Relaxed point defects in HfPtZn (Cmcm)

Each is one defect in a periodic cell, named by the atoms that it adds and removes. Nearby atoms may have rearranged, and its site needn't be the most stable one. Unless it was free, the lattice is the bulk crystal's, which may come from another functional.

One Zn vacancy (Hf16Pt16Zn15), relaxed in PBEsol:
47
Lattice="8.589 0 -5.2076 8.589 0 5.2076 0 -8.9877 5.2076" pbc="T T T"
Zn 8.589 -0.064 -2.756
Zn 4.295 0 -2.604
Pt 8.589 -5.476 -1.314
Hf 8.589 -2.654 -1.289
Pt 6.448 -0.957 -1.308
Pt 10.73 -0.957 -1.308
Zn 6.447 -4.485 -0.009
Zn 10.731 -4.485 -0.009
Zn 4.307 0 0
Zn 8.589 0 0
Zn 12.871 0 0
Pt 6.446 -8.049 1.268
Pt 10.732 -8.049 1.268
Hf 8.589 -6.394 1.264
Hf 4.305 -6.325 1.29
Hf 12.873 -6.325 1.29
Pt 4.309 -3.52 1.308
Pt 8.589 -3.542 1.327
Pt 12.869 -3.52 1.308
Hf 2.164 -1.842 1.305
Hf 6.463 -1.832 1.317
Hf 10.715 -1.832 1.317
Hf 15.014 -1.842 1.305
Zn 2.154 -4.494 2.604
Zn 6.449 -4.494 2.604
Zn 10.729 -4.494 2.604
Zn 15.024 -4.494 2.604
Zn 4.295 0 2.604
Hf 6.463 -7.156 3.891
Hf 10.715 -7.156 3.891
Hf 2.164 -7.145 3.903
Hf 15.014 -7.145 3.903
Pt 4.309 -5.468 3.899
Pt 12.869 -5.468 3.899
Pt 8.589 -5.446 3.881
Hf 4.305 -2.662 3.917
Hf 12.873 -2.662 3.917
Hf 8.589 -2.594 3.943
Pt 6.446 -0.939 3.939
Pt 10.732 -0.939 3.939
Zn 6.447 -4.502 5.217
Zn 10.731 -4.502 5.217
Pt 6.448 -8.03 6.515
Pt 10.73 -8.03 6.515
Hf 8.589 -6.333 6.497
Pt 8.589 -3.511 6.522
Zn 8.589 -8.923 7.964
